Relaxed surfaces of SbSc2Br2 (P-3m1)

Miller indices refer to the conventional cell with roughly a = 4.0 Å, c = 9.8 Å. A slab's termination, or an adsorbate's site, needn't be the most stable one. Unless it was free, the lattice is the bulk crystal's, which may come from another functional.

A (0001) slab (4 Br, 2 Sb and 4 Sc atoms), relaxed in PBEsol:
10
Lattice="3.9299 0 0 -1.965 3.4034 0 0 0 31.458" pbc="T T F"
Br 0 2.269 7.44
Sc 1.965 1.134 9.051
Sb 0 0 10.729
Sc 0 2.269 12.406
Br 1.965 1.134 14.013
Br 0 2.269 17.445
Sc 1.965 1.134 19.052
Sb 0 0 20.729
Sc 0 2.269 22.407
Br 1.965 1.134 24.018
